Relaxed structures: Ta3Nb8

The amount of Hf in Ta3Nb8 was varied, by putting it in place of one Ta atom (site 1 of 2) in cells of 33 and 22 atoms. In each cell the atoms and the lattice relaxed.

Ta3Nb8 (C2/m), relaxed in HSE06:
{"group": "C2/m", "cell": {"a": 13.601, "b": 4.66, "c": 7.187, "beta": 120.09}, "sites": [["Nb", "4i", 0.0434, 0.5, 0.727], ["Nb", "4i", 0.0905, 0, 0.4568], ["Nb", "4i", 0.1357, 0.5, 0.1793], ["Nb", "4i", 0.182, 0, 0.9036], ["Ta", "2a", 0, 0, 0], ["Ta", "4i", 0.2304, 0.5, 0.6379]]}

Hf substituting for Ta (site 1 of 2) in Ta3Nb8 (C2/m), 11.1% Hf, relaxed in r2SCAN:
{"group": "C2/m", "cell": {"a": 13.591, "b": 14.161, "c": 7.165, "beta": 119.82}, "sites": [["Hf", "2a", 0, 0, 0], ["Nb", "4i", 0.0429, 0.5, 0.7257], ["Nb", "4i", 0.0937, 0, 0.4658], ["Nb", "4i", 0.134, 0.5, 0.1804], ["Nb", "4i", 0.1856, 0, 0.9022], ["Nb", "8j", 0.043, 0.1673, 0.7255], ["Nb", "8j", 0.0914, 0.3336, 0.4577], ["Nb", "8j", 0.1384, 0.1696, 0.1808], ["Nb", "8j", 0.1815, 0.3335, 0.906], ["Ta", "4g", 0, 0.3327, 0], ["Ta", "4i", 0.2297, 0.5, 0.6421], ["Ta", "8j", 0.2296, 0.1665, 0.6368]]}

Hf substituting for Ta (site 1 of 2) in Ta3Nb8 (C2/m), 11.1% Hf, relaxed in PBEsol:
{"group": "C2/m", "cell": {"a": 13.455, "b": 14.0, "c": 7.123, "beta": 119.78}, "sites": [["Hf", "2a", 0, 0, 0], ["Nb", "4i", 0.0431, 0.5, 0.7258], ["Nb", "4i", 0.0928, 0, 0.4642], ["Nb", "4i", 0.1346, 0.5, 0.1801], ["Nb", "4i", 0.1855, 0, 0.9037], ["Nb", "8j", 0.0434, 0.1672, 0.7263], ["Nb", "8j", 0.0909, 0.3335, 0.4569], ["Nb", "8j", 0.1382, 0.1694, 0.1815], ["Nb", "8j", 0.1819, 0.3335, 0.906], ["Ta", "4g", 0, 0.3328, 0], ["Ta", "4i", 0.2294, 0.5, 0.6403], ["Ta", "8j", 0.2291, 0.1666, 0.6366]]}

Hf substituting for Ta (site 1 of 2) in Ta3Nb8 (C2/m), 11.1% Hf, relaxed in HSE06:
{"group": "C2/m", "cell": {"a": 13.534, "b": 14.291, "c": 7.07, "beta": 119.53}, "sites": [["Hf", "2a", 0, 0, 0], ["Nb", "4i", 0.0419, 0.5, 0.7256], ["Nb", "4i", 0.0951, 0, 0.4705], ["Nb", "4i", 0.1324, 0.5, 0.1814], ["Nb", "4i", 0.1861, 0, 0.8966], ["Nb", "8j", 0.0418, 0.1679, 0.7222], ["Nb", "8j", 0.092, 0.3338, 0.4622], ["Nb", "8j", 0.138, 0.1701, 0.1762], ["Nb", "8j", 0.1816, 0.3333, 0.9058], ["Ta", "4g", 0, 0.3325, 0], ["Ta", "4i", 0.2301, 0.5, 0.6478], ["Ta", "8j", 0.231, 0.1664, 0.6377]]}

Hf substituting for Ta (site 1 of 2) in Ta3Nb8 (C2/m), 16.7% Hf, relaxed in r2SCAN:
{"group": "P-1", "cell": {"a": 7.227, "b": 7.404, "c": 8.58, "alpha": 104.74, "beta": 102.47, "gamma": 107.98}, "sites": [["Hf", "1a", 0, 0, 0], ["Nb", "2i", 0.0473, 0.1334, 0.4066], ["Nb", "2i", 0.0931, 0.2792, 0.8135], ["Nb", "2i", 0.1389, 0.414, 0.2319], ["Nb", "2i", 0.1803, 0.544, 0.6384], ["Nb", "2i", 0.3259, 0.9567, 0.8598], ["Nb", "2i", 0.3695, 0.0949, 0.2762], ["Nb", "2i", 0.4093, 0.2262, 0.6824], ["Nb", "2i", 0.451, 0.365, 0.0902], ["Ta", "1h", 0.5, 0.5, 0.5], ["Ta", "2i", 0.2235, 0.6839, 0.0458], ["Ta", "2i", 0.2738, 0.8159, 0.4545]]}

Hf substituting for Ta (site 1 of 2) in Ta3Nb8 (C2/m), 16.7% Hf, relaxed in PBEsol:
{"group": "P-1", "cell": {"a": 7.146, "b": 7.345, "c": 8.52, "alpha": 104.84, "beta": 102.5, "gamma": 107.95}, "sites": [["Hf", "1a", 0, 0, 0], ["Nb", "2i", 0.0474, 0.1339, 0.4069], ["Nb", "2i", 0.0935, 0.2783, 0.8139], ["Nb", "2i", 0.1385, 0.4135, 0.2314], ["Nb", "2i", 0.1803, 0.5443, 0.6383], ["Nb", "2i", 0.3257, 0.9563, 0.8603], ["Nb", "2i", 0.3693, 0.0944, 0.2759], ["Nb", "2i", 0.4089, 0.2263, 0.6825], ["Nb", "2i", 0.4512, 0.3647, 0.0902], ["Ta", "1h", 0.5, 0.5, 0.5], ["Ta", "2i", 0.224, 0.6832, 0.0458], ["Ta", "2i", 0.2735, 0.8163, 0.4543]]}

Hf substituting for Ta (site 1 of 2) in Ta3Nb8 (C2/m), 16.7% Hf, relaxed in HSE06:
{"group": "P-1", "cell": {"a": 7.191, "b": 7.388, "c": 8.534, "alpha": 104.27, "beta": 101.8, "gamma": 108.05}, "sites": [["Hf", "1a", 0, 0, 0], ["Nb", "2i", 0.0477, 0.1313, 0.407], ["Nb", "2i", 0.0941, 0.2828, 0.8111], ["Nb", "2i", 0.1392, 0.4132, 0.2328], ["Nb", "2i", 0.179, 0.543, 0.6389], ["Nb", "2i", 0.3278, 0.9577, 0.8582], ["Nb", "2i", 0.37, 0.0966, 0.275], ["Nb", "2i", 0.4084, 0.2242, 0.6832], ["Nb", "2i", 0.4517, 0.3679, 0.0895], ["Ta", "1h", 0.5, 0.5, 0.5], ["Ta", "2i", 0.2233, 0.6854, 0.0453], ["Ta", "2i", 0.2742, 0.814, 0.4558]]}
